Relaxed point defects in TaVB3 (Cmcm)

Each is one defect in a periodic cell, named by the atoms that it adds and removes. Nearby atoms may have rearranged, and its site needn't be the most stable one. Unless it was free, the lattice is the bulk crystal's, which may come from another functional.

Y in place of one Ta atom (B54Ta17V18Y), relaxed in r2SCAN:
90
Lattice="-9.5743 0 0 3.1914 0 -9.146 4.7872 -9.3562 0" pbc="T T T"
Y -1.596 -7.997 -8.384
Ta 1.619 -7.995 -8.385
Ta 4.764 -7.995 -8.382
B -3.234 -6.104 -8.382
B 0.043 -6.104 -8.385
B 3.191 -6.117 -8.384
V -3.194 -3.841 -8.384
V 0.003 -3.841 -8.384
V 3.191 -3.831 -8.384
B -4.777 -2.281 -8.385
B -1.596 -2.287 -8.384
B 1.586 -2.281 -8.383
B -4.748 -0.475 -8.385
B -1.596 -0.455 -8.384
B 1.556 -0.475 -8.383
B 3.192 -8.91 -6.853
B 3.192 -7.071 -6.854
B -4.784 -3.23 -6.859
B -1.596 -3.239 -6.86
B 1.592 -3.229 -6.858
Ta -6.383 -1.36 -6.857
Ta -3.177 -1.373 -6.854
Ta -0.014 -1.372 -6.853
B 0.043 -8.921 -6.842
B 6.34 -8.921 -6.839
B -3.234 -7.062 -6.836
B 0.043 -7.062 -6.839
V -1.596 -5.498 -6.841
V 1.618 -5.502 -6.848
V 4.765 -5.502 -6.848
Ta -1.593 -7.998 -5.327
Ta 1.608 -7.996 -5.326
Ta 4.773 -7.996 -5.315
B -3.201 -6.123 -5.33
B 0.01 -6.122 -5.334
B 3.191 -6.121 -5.327
V -3.191 -3.844 -5.33
V -0.001 -3.841 -5.329
V 3.191 -3.833 -5.34
B -4.783 -2.285 -5.336
B -1.596 -2.289 -5.33
B 1.591 -2.281 -5.332
B -4.775 -0.455 -5.333
B -1.596 -0.453 -5.33
B 1.584 -0.454 -5.33
B -3.191 -8.908 -3.811
B 0.006 -8.909 -3.816
B 3.185 -8.909 -3.806
B -3.191 -7.072 -3.811
B 0.006 -7.07 -3.817
B 3.185 -7.07 -3.805
V -4.79 -5.514 -3.805
V -1.593 -5.514 -3.817
V 1.596 -5.512 -3.811
B -4.787 -3.235 -3.813
B -1.596 -3.235 -3.809
B 1.596 -3.232 -3.811
Ta -6.381 -1.36 -3.815
Ta -3.191 -1.362 -3.811
Ta -0.002 -1.36 -3.807
Ta -1.582 -7.996 -2.306
Ta 1.583 -7.996 -2.295
Ta 4.784 -7.998 -2.295
B -3.182 -6.123 -2.292
B 0.001 -6.121 -2.294
B 3.181 -6.122 -2.288
V -6.382 -3.841 -2.293
V -3.191 -3.844 -2.291
V 0 -3.833 -2.282
B -4.787 -2.289 -2.292
B -1.6 -2.285 -2.285
B 1.6 -2.281 -2.289
B -7.967 -0.454 -2.291
B -4.787 -0.453 -2.291
B -1.607 -0.455 -2.288
B -3.148 -8.921 -0.782
B -0.001 -8.91 -0.768
B 3.148 -8.921 -0.779
B -3.149 -7.062 -0.785
B -0.001 -7.071 -0.768
B 3.148 -7.062 -0.782
V -4.787 -5.498 -0.781
V -1.574 -5.502 -0.773
V 1.573 -5.502 -0.773
B -4.787 -3.239 -0.762
B -1.599 -3.23 -0.762
B 1.599 -3.229 -0.763
Ta -6.368 -1.372 -0.769
Ta -3.206 -1.373 -0.768
Ta 0 -1.36 -0.765

Y in place of one V atom (B54Ta18V17Y), relaxed in r2SCAN:
90
Lattice="-9.5743 0 0 3.1914 0 -9.146 4.7872 -9.3562 0" pbc="T T T"
Ta -1.593 -8.003 -8.383
Ta 1.588 -8.013 -8.382
Ta 4.8 -8.013 -8.383
B 3.194 -6.312 -8.383
B -3.18 -6.123 -8.384
B -0.006 -6.123 -8.382
Y 3.194 -3.951 -8.383
V -3.151 -3.832 -8.383
V -0.035 -3.832 -8.382
B -1.593 -2.272 -8.383
B -4.719 -2.228 -8.383
B 1.533 -2.228 -8.382
B -4.775 -0.445 -8.384
B -1.593 -0.44 -8.383
B 1.589 -0.445 -8.382
B 0.005 -8.902 -6.856
B 6.384 -8.902 -6.855
B -3.18 -7.084 -6.858
B -0.006 -7.082 -6.857
V -1.594 -5.519 -6.855
B -1.593 -3.228 -6.853
B 3.194 -8.906 -6.847
B 3.195 -7.094 -6.839
V 1.547 -5.554 -6.82
V 4.842 -5.556 -6.823
B -4.702 -3.187 -6.818
B 1.516 -3.185 -6.817
Ta -6.38 -1.336 -6.848
Ta -3.169 -1.341 -6.847
Ta -0.017 -1.34 -6.846
Ta -1.593 -8.004 -5.336
Ta 1.602 -7.997 -5.325
Ta 4.787 -7.997 -5.325
B -3.181 -6.126 -5.33
B -0.005 -6.125 -5.328
B 3.195 -6.113 -5.333
V -3.174 -3.84 -5.32
V -0.013 -3.837 -5.318
V 3.197 -3.826 -5.301
B -4.774 -2.267 -5.323
B -1.593 -2.274 -5.329
B 1.589 -2.267 -5.321
B -4.776 -0.442 -5.333
B -1.594 -0.442 -5.321
B 1.591 -0.444 -5.327
B -3.189 -8.902 -3.81
B 0.003 -8.9 -3.813
B 3.194 -8.9 -3.807
B -3.189 -7.075 -3.81
B 0 -7.07 -3.809
B 3.197 -7.069 -3.811
V -4.779 -5.514 -3.815
V -1.598 -5.514 -3.804
V 1.598 -5.514 -3.81
B -4.776 -3.226 -3.81
B -1.601 -3.226 -3.809
B 1.599 -3.225 -3.81
Ta -6.377 -1.351 -3.814
Ta -3.188 -1.352 -3.81
Ta 0 -1.351 -3.806
Ta -1.59 -7.997 -2.295
Ta 1.595 -7.997 -2.295
Ta 4.79 -8.004 -2.284
B -3.197 -6.126 -2.29
B 0.002 -6.114 -2.287
B 3.201 -6.124 -2.292
V -6.364 -3.837 -2.302
V -3.203 -3.84 -2.3
V 0.001 -3.826 -2.318
B -4.784 -2.274 -2.29
B -1.603 -2.267 -2.297
B 1.608 -2.267 -2.299
B -7.968 -0.444 -2.292
B -4.783 -0.442 -2.298
B -1.601 -0.442 -2.287
B -3.187 -8.903 -0.764
B 0.003 -8.906 -0.773
B 3.192 -8.902 -0.763
B -3.198 -7.084 -0.762
B 0.003 -7.094 -0.78
B 3.203 -7.082 -0.762
V -1.645 -5.556 -0.797
V 1.65 -5.554 -0.8
V -4.784 -5.519 -0.765
B -4.784 -3.228 -0.767
B -1.676 -3.187 -0.802
B 1.681 -3.186 -0.803
Ta -6.361 -1.34 -0.774
Ta -3.208 -1.341 -0.773
Ta 0.002 -1.337 -0.771

Y in place of one B atom (B53Ta18V18Y), relaxed in r2SCAN:
90
Lattice="-9.5743 0 0 3.1914 0 -9.146 4.7872 -9.3562 0" pbc="T T T"
V -3.562 -3.987 -8.593
V 0.381 -3.99 -8.594
Ta -1.594 -7.969 -8.408
Ta 1.609 -7.99 -8.403
Ta 4.781 -7.994 -8.402
B -3.198 -6.155 -8.394
B 0.012 -6.155 -8.398
B 3.194 -6.121 -8.412
V 3.194 -3.803 -8.43
B -4.81 -2.225 -8.425
B 1.624 -2.227 -8.428
B -1.591 -0.476 -8.355
B -4.792 -0.41 -8.415
B 1.604 -0.414 -8.417
Y -1.591 -3.101 -7.704
B -0.011 -8.858 -6.875
B 3.194 -8.884 -6.863
B 6.399 -8.858 -6.876
B -3.22 -7.071 -6.869
B 0.033 -7.07 -6.871
B 3.194 -7.067 -6.869
V 1.629 -5.499 -6.875
V 4.759 -5.5 -6.872
B -4.84 -3.177 -6.907
B 1.653 -3.178 -6.907
Ta -6.381 -1.3 -6.892
V -1.593 -5.631 -6.824
Ta -3.297 -1.223 -6.821
Ta 0.112 -1.221 -6.819
B -1.592 -4.039 -5.455
V 3.19 -3.807 -5.367
B -1.591 -2.266 -5.372
B -4.85 -2.213 -5.351
Ta -1.592 -7.966 -5.347
Ta 1.606 -7.968 -5.329
Ta 4.78 -7.964 -5.328
B -3.242 -6.131 -5.34
B 0.056 -6.13 -5.347
B 3.194 -6.106 -5.342
V -3.488 -3.844 -5.324
V 0.301 -3.841 -5.318
B 1.662 -2.21 -5.35
B -4.811 -0.4 -5.332
B -1.596 -0.425 -5.339
B 1.626 -0.396 -5.333
B -1.583 -3.245 -3.867
B -3.186 -8.869 -3.814
B 0.004 -8.877 -3.811
B 3.191 -8.889 -3.824
B 0.015 -7.054 -3.823
B 3.19 -7.057 -3.816
B -3.197 -7.05 -3.815
V -4.799 -5.482 -3.807
V -1.592 -5.502 -3.847
V 1.61 -5.484 -3.812
B -4.855 -3.181 -3.817
B 1.657 -3.173 -3.811
Ta -6.378 -1.304 -3.802
Ta -3.202 -1.345 -3.83
Ta 0.014 -1.331 -3.83
Ta -1.586 -7.978 -2.3
Ta 1.594 -7.995 -2.298
Ta 4.787 -7.979 -2.301
B -3.19 -6.102 -2.303
B 0.007 -6.106 -2.321
B 3.192 -6.108 -2.291
V -6.405 -3.825 -2.337
V -3.186 -3.82 -2.342
V 0.027 -3.815 -2.337
B -4.793 -2.258 -2.317
B -1.586 -2.257 -2.337
B 1.6 -2.232 -2.317
B -7.96 -0.417 -2.292
B -4.786 -0.436 -2.283
B -1.608 -0.442 -2.309
B -4.788 -3.279 -0.925
B -1.512 -3.175 -0.865
B -3.181 -8.875 -0.781
B 0.003 -8.916 -0.754
B 3.188 -8.884 -0.784
B -3.183 -7.062 -0.782
B 0.005 -7.075 -0.783
B 3.186 -7.067 -0.778
V -4.786 -5.491 -0.75
V -1.571 -5.49 -0.795
V 1.582 -5.497 -0.786
B 1.522 -3.171 -0.849
Ta -6.372 -1.359 -0.768
Ta -3.196 -1.368 -0.774
Ta 0.003 -1.306 -0.801

Sn in place of one Ta atom (B54SnTa17V18), relaxed in r2SCAN:
90
Lattice="-9.5743 0 0 3.1914 0 -9.146 4.7872 -9.3562 0" pbc="T T T"
Ta 1.652 -7.997 -8.385
Ta 4.731 -7.997 -8.382
Sn -1.596 -7.85 -8.384
B -3.278 -6.098 -8.382
B 0.087 -6.098 -8.386
B 3.191 -6.109 -8.384
V -3.198 -3.845 -8.384
V 0.006 -3.845 -8.384
V 3.191 -3.829 -8.384
B -4.783 -2.28 -8.384
B -1.596 -2.298 -8.384
B 1.591 -2.28 -8.383
B -4.764 -0.451 -8.385
B -1.596 -0.467 -8.384
B 1.572 -0.451 -8.383
B 0.039 -8.913 -6.864
B 6.343 -8.914 -6.86
V -1.597 -5.522 -6.853
B -1.596 -3.25 -6.859
B -4.785 -3.231 -6.86
B 1.593 -3.231 -6.859
Ta -6.384 -1.353 -6.862
Ta -3.18 -1.375 -6.854
Ta -0.012 -1.375 -6.853
B 3.192 -8.918 -6.846
B -3.259 -7.074 -6.839
B 0.068 -7.074 -6.844
B 3.193 -7.066 -6.847
V 1.619 -5.503 -6.842
V 4.766 -5.503 -6.841
Ta -1.594 -8.001 -5.34
Ta 1.608 -8 -5.326
Ta 4.774 -7.999 -5.308
B -3.198 -6.126 -5.329
B 0.006 -6.125 -5.335
B 3.192 -6.119 -5.322
V -3.193 -3.846 -5.33
V 0 -3.845 -5.326
V 3.19 -3.825 -5.347
B -4.784 -2.285 -5.337
B -1.596 -2.294 -5.332
B 1.591 -2.281 -5.333
B -4.782 -0.454 -5.341
B -1.595 -0.457 -5.327
B 1.59 -0.452 -5.337
B -3.191 -8.91 -3.811
B 0.004 -8.912 -3.822
B 3.187 -8.912 -3.8
B -3.191 -7.074 -3.811
B 0.006 -7.074 -3.82
B 3.186 -7.074 -3.802
V -4.788 -5.518 -3.801
V -1.595 -5.518 -3.821
V 1.596 -5.52 -3.811
B -4.787 -3.239 -3.813
B -1.596 -3.239 -3.809
B 1.596 -3.235 -3.811
Ta -6.383 -1.361 -3.812
Ta -3.191 -1.362 -3.811
Ta 0 -1.361 -3.81
Ta -1.583 -7.999 -2.314
Ta 1.584 -8 -2.295
Ta 4.785 -8.001 -2.282
B -3.185 -6.126 -2.292
B 0 -6.119 -2.299
B 3.186 -6.125 -2.286
V -6.383 -3.845 -2.296
V -3.19 -3.846 -2.292
V 0.001 -3.825 -2.275
B -4.787 -2.294 -2.29
B -1.599 -2.285 -2.284
B 1.6 -2.281 -2.288
B -7.973 -0.452 -2.285
B -4.788 -0.457 -2.294
B -1.6 -0.454 -2.281
B -3.151 -8.914 -0.762
B -0.001 -8.918 -0.776
B 3.152 -8.913 -0.758
B -3.124 -7.074 -0.783
B -0.002 -7.066 -0.775
B 3.124 -7.074 -0.778
V -4.786 -5.522 -0.769
V -1.574 -5.503 -0.78
V 1.572 -5.503 -0.78
B -4.787 -3.25 -0.763
B -1.598 -3.231 -0.761
B 1.598 -3.231 -0.762
Ta -6.371 -1.375 -0.768
Ta -3.203 -1.375 -0.767
Ta 0.001 -1.353 -0.759

Sn in place of one V atom (B54SnTa18V17), relaxed in r2SCAN:
90
Lattice="-9.5743 0 0 3.1914 0 -9.146 4.7872 -9.3562 0" pbc="T T T"
Ta -1.593 -7.997 -8.383
Ta 1.587 -8.004 -8.382
Ta 4.802 -8.004 -8.384
B 3.195 -6.286 -8.383
B -3.176 -6.116 -8.384
B -0.011 -6.116 -8.382
Sn 3.194 -4.027 -8.383
V -3.129 -3.83 -8.383
V -0.057 -3.83 -8.382
B -1.593 -2.265 -8.383
B -4.717 -2.239 -8.384
B 1.531 -2.239 -8.382
B -4.776 -0.446 -8.384
B -1.593 -0.434 -8.383
B 1.59 -0.446 -8.382
B 0.004 -8.903 -6.858
B 3.194 -8.9 -6.85
B 6.385 -8.904 -6.857
B -3.181 -7.079 -6.858
B -0.005 -7.077 -6.857
V -1.594 -5.518 -6.853
Ta -6.381 -1.356 -6.864
B 3.195 -7.08 -6.842
V 1.555 -5.538 -6.836
V 4.834 -5.54 -6.838
B -4.694 -3.203 -6.835
B -1.593 -3.224 -6.848
B 1.508 -3.201 -6.832
Ta -3.172 -1.343 -6.848
Ta -0.014 -1.342 -6.846
Ta -1.594 -8.008 -5.339
Ta 1.602 -7.99 -5.327
Ta 4.788 -7.991 -5.328
B -3.183 -6.119 -5.332
B -0.002 -6.118 -5.33
B 3.194 -6.111 -5.332
V -3.177 -3.839 -5.322
V -0.012 -3.837 -5.316
V 3.198 -3.828 -5.339
B -4.78 -2.275 -5.332
B -1.593 -2.273 -5.326
B 1.594 -2.277 -5.327
B -4.779 -0.446 -5.336
B -1.594 -0.437 -5.325
B 1.593 -0.45 -5.33
B -3.188 -8.905 -3.81
B 0.002 -8.9 -3.814
B 3.195 -8.9 -3.806
B -3.189 -7.072 -3.81
B 0 -7.067 -3.808
B 3.197 -7.067 -3.812
V -4.779 -5.512 -3.815
V -1.599 -5.512 -3.805
V 1.599 -5.512 -3.81
B -4.778 -3.228 -3.816
B -1.599 -3.227 -3.804
B 1.599 -3.231 -3.81
Ta -6.38 -1.355 -3.813
Ta -3.189 -1.352 -3.81
Ta 0.002 -1.355 -3.807
Ta -1.591 -7.991 -2.292
Ta 1.595 -7.99 -2.293
Ta 4.791 -8.008 -2.281
B -3.195 -6.12 -2.288
B 0.003 -6.111 -2.287
B 3.199 -6.118 -2.29
V -6.365 -3.837 -2.304
V -3.2 -3.839 -2.297
V -0.002 -3.828 -2.281
B -4.785 -2.273 -2.293
B -1.597 -2.275 -2.287
B 1.603 -2.277 -2.293
B -7.971 -0.45 -2.29
B -4.783 -0.437 -2.295
B -1.598 -0.446 -2.284
B -3.188 -8.904 -0.763
B 0.003 -8.9 -0.769
B 3.193 -8.903 -0.761
B -3.196 -7.078 -0.762
B 0.003 -7.081 -0.777
B 3.202 -7.077 -0.763
V -4.784 -5.518 -0.766
V -1.637 -5.54 -0.781
V 1.642 -5.538 -0.784
B -4.784 -3.224 -0.772
B -1.684 -3.203 -0.785
B 1.688 -3.202 -0.788
Ta 0.004 -1.356 -0.756
Ta -6.363 -1.342 -0.773
Ta -3.206 -1.343 -0.771

Sn in place of one B atom (B53SnTa18V18), relaxed in r2SCAN:
90
Lattice="-9.5743 0 0 3.1914 0 -9.146 4.7872 -9.3562 0" pbc="T T T"
Ta 1.552 -8.055 -8.383
Ta 4.831 -8.055 -8.385
Ta -1.596 -8.006 -8.384
B -3.171 -6.123 -8.384
B -0.02 -6.123 -8.383
Sn 3.191 -5.879 -8.384
V -3.183 -3.834 -8.383
V -0.008 -3.834 -8.384
V 3.191 -3.561 -8.384
B -1.596 -2.282 -8.384
B -4.748 -2.236 -8.384
B 1.556 -2.236 -8.384
B -1.596 -0.454 -8.384
B -4.785 -0.444 -8.384
B 1.593 -0.444 -8.384
B -3.173 -7.089 -6.853
B -0.02 -7.088 -6.852
V -1.596 -5.523 -6.852
B -4.772 -3.212 -6.854
B -1.595 -3.233 -6.854
B 1.581 -3.212 -6.851
Ta -3.184 -1.356 -6.851
B -0.006 -8.909 -6.848
B 3.192 -8.928 -6.844
B 6.388 -8.911 -6.85
Ta -0.008 -1.358 -6.85
Ta -6.382 -1.333 -6.85
B 3.192 -7.186 -6.696
V 1.416 -5.479 -6.704
V 4.967 -5.478 -6.704
Ta -1.598 -8.018 -5.326
Ta 1.578 -8.012 -5.315
Ta 4.806 -8.013 -5.316
B -3.149 -6.148 -5.303
B -0.048 -6.147 -5.304
B 3.197 -6.119 -5.305
V -3.184 -3.845 -5.324
V -0.008 -3.848 -5.32
V 3.191 -3.831 -5.339
B -4.782 -2.279 -5.333
B -1.595 -2.284 -5.329
B 1.59 -2.283 -5.331
B -4.786 -0.457 -5.329
B -1.593 -0.466 -5.324
B 1.593 -0.462 -5.33
B -3.191 -8.931 -3.811
B -0.008 -8.921 -3.803
B 3.199 -8.921 -3.819
B -3.191 -7.098 -3.811
B -0.009 -7.087 -3.814
B 3.2 -7.087 -3.808
V -4.775 -5.523 -3.802
V -1.608 -5.523 -3.82
V 1.596 -5.533 -3.811
B -4.787 -3.238 -3.821
B -1.596 -3.238 -3.801
B 1.596 -3.241 -3.811
Ta -6.383 -1.369 -3.814
Ta -3.191 -1.364 -3.811
Ta 0 -1.369 -3.807
Ta -1.615 -8.013 -2.306
Ta 1.613 -8.012 -2.306
Ta 4.789 -8.018 -2.295
B -3.234 -6.148 -2.318
B -0.006 -6.119 -2.317
B 3.239 -6.147 -2.318
V -6.375 -3.848 -2.302
V -3.199 -3.845 -2.298
V 0 -3.831 -2.283
B -4.788 -2.284 -2.292
B -1.601 -2.279 -2.288
B 1.601 -2.283 -2.29
B -7.976 -0.462 -2.292
B -4.789 -0.466 -2.297
B -1.597 -0.457 -2.292
B -0.001 -7.186 -0.926
V -1.775 -5.478 -0.917
V 1.776 -5.479 -0.918
B -3.196 -8.911 -0.772
B -0.001 -8.928 -0.778
B 3.198 -8.909 -0.773
B -3.21 -7.089 -0.768
B 3.212 -7.088 -0.77
V -4.786 -5.523 -0.77
B -4.788 -3.233 -0.768
B -1.611 -3.212 -0.768
B 1.611 -3.212 -0.77
Ta -6.375 -1.358 -0.772
Ta -3.199 -1.356 -0.771
Ta 0 -1.333 -0.772

Ca in place of one Ta atom (B54CaTa17V18), relaxed in r2SCAN:
90
Lattice="-9.5743 0 0 3.1914 0 -9.146 4.7872 -9.3562 0" pbc="T T T"
Ca -1.596 -8 -8.384
Ta 1.618 -7.994 -8.386
Ta 4.765 -7.994 -8.381
B -3.222 -6.12 -8.382
B 0.03 -6.12 -8.385
B 3.191 -6.117 -8.384
V -3.196 -3.845 -8.383
V 0.005 -3.845 -8.384
V 3.191 -3.83 -8.384
B -4.777 -2.276 -8.385
B -1.596 -2.287 -8.384
B 1.586 -2.276 -8.383
B -4.76 -0.464 -8.385
B -1.596 -0.456 -8.384
B 1.569 -0.464 -8.383
B 0.03 -8.914 -6.852
B 3.192 -8.91 -6.853
B 3.192 -7.07 -6.854
V 1.614 -5.503 -6.85
V 4.77 -5.503 -6.85
B -4.784 -3.228 -6.861
B -1.596 -3.239 -6.861
B 1.592 -3.227 -6.86
Ta -6.383 -1.354 -6.859
Ta -3.178 -1.37 -6.855
Ta -0.013 -1.371 -6.854
B 6.352 -8.915 -6.849
B -3.222 -7.073 -6.845
B 0.03 -7.073 -6.849
V -1.596 -5.502 -6.846
Ta -1.593 -7.996 -5.334
Ta 1.606 -7.995 -5.328
Ta 4.775 -7.996 -5.316
B -3.201 -6.129 -5.334
B 0.01 -6.127 -5.339
B 3.191 -6.121 -5.327
V -3.191 -3.846 -5.331
V -0.001 -3.843 -5.329
V 3.191 -3.831 -5.343
B -4.783 -2.283 -5.338
B -1.596 -2.288 -5.331
B 1.591 -2.279 -5.333
B -4.776 -0.452 -5.338
B -1.596 -0.453 -5.33
B 1.585 -0.452 -5.334
B -3.191 -8.908 -3.811
B 0.006 -8.908 -3.818
B 3.186 -8.908 -3.804
B -3.191 -7.073 -3.811
B 0.006 -7.071 -3.818
B 3.185 -7.071 -3.804
V -4.789 -5.513 -3.801
V -1.594 -5.513 -3.821
V 1.596 -5.512 -3.811
B -4.786 -3.234 -3.813
B -1.597 -3.234 -3.809
B 1.596 -3.23 -3.811
Ta -6.382 -1.359 -3.816
Ta -3.191 -1.361 -3.811
Ta -0.001 -1.359 -3.806
Ta -1.583 -7.996 -2.305
Ta 1.585 -7.995 -2.293
Ta 4.784 -7.996 -2.287
B -3.182 -6.129 -2.288
B 0.001 -6.121 -2.294
B 3.182 -6.127 -2.283
V -6.381 -3.843 -2.293
V -3.191 -3.846 -2.291
V 0 -3.831 -2.279
B -4.787 -2.288 -2.291
B -1.6 -2.283 -2.284
B 1.601 -2.279 -2.289
B -7.968 -0.452 -2.288
B -4.787 -0.453 -2.291
B -1.607 -0.452 -2.284
B -3.161 -8.915 -0.773
B -0.001 -8.91 -0.769
B 3.161 -8.914 -0.769
B -3.161 -7.073 -0.776
B -0.001 -7.07 -0.768
B 3.161 -7.073 -0.773
V -4.787 -5.502 -0.776
V -1.578 -5.503 -0.771
V 1.577 -5.503 -0.771
B -4.787 -3.239 -0.761
B -1.599 -3.228 -0.761
B 1.599 -3.227 -0.762
Ta -6.37 -1.371 -0.768
Ta -3.204 -1.37 -0.766
Ta 0 -1.354 -0.763

Ca in place of one V atom (B54CaTa18V17), relaxed in r2SCAN:
90
Lattice="-9.5743 0 0 3.1914 0 -9.146 4.7872 -9.3562 0" pbc="T T T"
Ta -1.596 -8.004 -8.384
Ta 1.588 -8.014 -8.383
Ta 4.795 -8.014 -8.385
B 3.191 -6.303 -8.384
B -3.184 -6.122 -8.385
B -0.007 -6.122 -8.383
Ca 3.191 -3.969 -8.384
V -3.158 -3.836 -8.385
V -0.034 -3.836 -8.383
B -1.596 -2.275 -8.384
B -4.735 -2.245 -8.384
B 1.544 -2.245 -8.383
B -4.777 -0.451 -8.385
B 1.586 -0.451 -8.383
B -1.596 -0.442 -8.384
B 0.002 -8.904 -6.859
B 6.381 -8.905 -6.858
B -3.185 -7.083 -6.86
B -0.006 -7.081 -6.859
V -1.596 -5.52 -6.857
B -1.596 -3.229 -6.854
Ta -6.382 -1.349 -6.855
Ta -3.174 -1.345 -6.85
B 3.191 -8.907 -6.848
B 3.192 -7.088 -6.844
V 4.837 -5.551 -6.826
V 1.546 -5.55 -6.824
B -4.713 -3.189 -6.825
B 1.522 -3.187 -6.824
Ta -0.018 -1.344 -6.848
Ta -1.596 -8.007 -5.339
Ta 1.601 -7.996 -5.327
Ta 4.783 -7.996 -5.327
B -3.185 -6.126 -5.334
B -0.004 -6.125 -5.332
B 3.191 -6.112 -5.336
V -3.179 -3.84 -5.321
V -0.015 -3.837 -5.319
V 3.195 -3.828 -5.311
B -4.777 -2.27 -5.327
B -1.596 -2.276 -5.33
B 1.586 -2.27 -5.324
B -4.78 -0.445 -5.335
B -1.597 -0.443 -5.323
B 1.589 -0.448 -5.329
B -3.191 -8.903 -3.811
B 0 -8.901 -3.814
B 3.191 -8.901 -3.807
B -3.191 -7.076 -3.811
B -0.003 -7.07 -3.81
B 3.194 -7.07 -3.812
V -4.782 -5.515 -3.815
V -1.6 -5.515 -3.806
V 1.596 -5.515 -3.811
B -4.78 -3.226 -3.813
B -1.603 -3.226 -3.809
B 1.596 -3.226 -3.811
Ta -6.38 -1.353 -3.814
Ta -3.191 -1.352 -3.811
Ta -0.003 -1.353 -3.807
Ta -1.592 -7.996 -2.294
Ta 1.591 -7.996 -2.295
Ta 4.787 -8.007 -2.283
B -3.197 -6.126 -2.288
B 0 -6.112 -2.286
B 3.196 -6.125 -2.289
V -6.368 -3.837 -2.303
V -3.204 -3.84 -2.3
V -0.003 -3.828 -2.31
B -4.787 -2.276 -2.291
B -1.605 -2.27 -2.294
B 1.605 -2.27 -2.297
B -7.972 -0.448 -2.292
B -4.786 -0.443 -2.298
B -1.603 -0.445 -2.286
B -3.19 -8.905 -0.764
B 0 -8.907 -0.773
B 3.19 -8.904 -0.762
B -3.197 -7.083 -0.762
B 0 -7.088 -0.778
B 3.198 -7.081 -0.762
V -1.646 -5.551 -0.796
V -4.787 -5.52 -0.765
V 1.645 -5.55 -0.797
B -4.787 -3.229 -0.767
B -1.67 -3.189 -0.796
B 1.67 -3.187 -0.797
Ta -6.365 -1.344 -0.773
Ta -3.209 -1.345 -0.771
Ta -0.001 -1.349 -0.767

Ca in place of one B atom (B53CaTa18V18), relaxed in r2SCAN:
90
Lattice="-9.5743 0 0 3.1914 0 -9.146 4.7872 -9.3562 0" pbc="T T T"
Ta -1.593 -8.007 -8.383
Ta 1.608 -8.007 -8.382
Ta 4.781 -8.007 -8.384
B -3.217 -6.125 -8.383
B 0.032 -6.125 -8.382
Ca 3.192 -5.532 -8.383
V -3.201 -3.843 -8.384
V 0.016 -3.843 -8.382
V 3.195 -3.496 -8.383
B -1.593 -2.292 -8.383
B -4.737 -2.223 -8.383
B 1.552 -2.223 -8.382
B -1.593 -0.453 -8.383
B -4.758 -0.425 -8.383
B 1.572 -0.425 -8.382
B -3.172 -7.096 -6.852
B -0.014 -7.096 -6.85
V -1.593 -5.533 -6.855
B -1.591 -3.242 -6.856
B 0.006 -8.906 -6.848
B 3.195 -8.925 -6.841
B 6.383 -8.907 -6.849
B 3.195 -7.167 -6.766
B -4.756 -3.211 -6.845
B 1.57 -3.212 -6.842
Ta -3.18 -1.357 -6.849
Ta -0.007 -1.359 -6.847
Ta -6.379 -1.328 -6.845
V 1.413 -5.509 -6.673
V 4.973 -5.508 -6.676
V 3.194 -3.843 -5.355
Ta -1.595 -8.025 -5.32
Ta 1.591 -8.014 -5.315
Ta 4.799 -8.016 -5.318
B -3.143 -6.151 -5.301
B -0.048 -6.152 -5.299
B 3.199 -6.126 -5.35
V -3.175 -3.852 -5.324
V -0.01 -3.855 -5.316
B -4.777 -2.284 -5.334
B -1.593 -2.294 -5.33
B 1.591 -2.287 -5.331
B -4.782 -0.462 -5.332
B -1.591 -0.472 -5.322
B 1.595 -0.466 -5.33
B -3.189 -8.935 -3.81
B -0.002 -8.925 -3.803
B 3.199 -8.925 -3.816
B -3.189 -7.104 -3.81
B -0.006 -7.092 -3.805
B 3.203 -7.092 -3.815
V -4.781 -5.535 -3.798
V -1.597 -5.535 -3.822
V 1.598 -5.544 -3.81
B -4.784 -3.246 -3.821
B -1.593 -3.246 -3.799
B 1.599 -3.248 -3.81
Ta -6.38 -1.377 -3.814
Ta -3.189 -1.367 -3.81
Ta 0.003 -1.377 -3.805
Ta -1.603 -8.017 -2.302
Ta 1.606 -8.014 -2.304
Ta 4.792 -8.025 -2.3
B -3.235 -6.151 -2.319
B 3.245 -6.152 -2.321
B -0.002 -6.126 -2.27
V -6.367 -3.855 -2.303
V -3.202 -3.852 -2.295
V 0.003 -3.843 -2.265
B -4.785 -2.294 -2.29
B -1.6 -2.284 -2.286
B 1.606 -2.287 -2.289
B -7.972 -0.466 -2.29
B -4.787 -0.472 -2.298
B -1.595 -0.462 -2.288
B 0.002 -7.167 -0.854
V -1.777 -5.508 -0.945
V 1.783 -5.509 -0.946
B -3.186 -8.907 -0.771
B 0.002 -8.925 -0.779
B 3.191 -8.906 -0.771
B -3.205 -7.096 -0.768
B 3.211 -7.096 -0.769
V -4.785 -5.533 -0.765
B -4.786 -3.242 -0.764
B -1.621 -3.211 -0.774
B 1.627 -3.212 -0.778
Ta -6.37 -1.359 -0.773
Ta -3.197 -1.357 -0.771
Ta 0.001 -1.328 -0.775
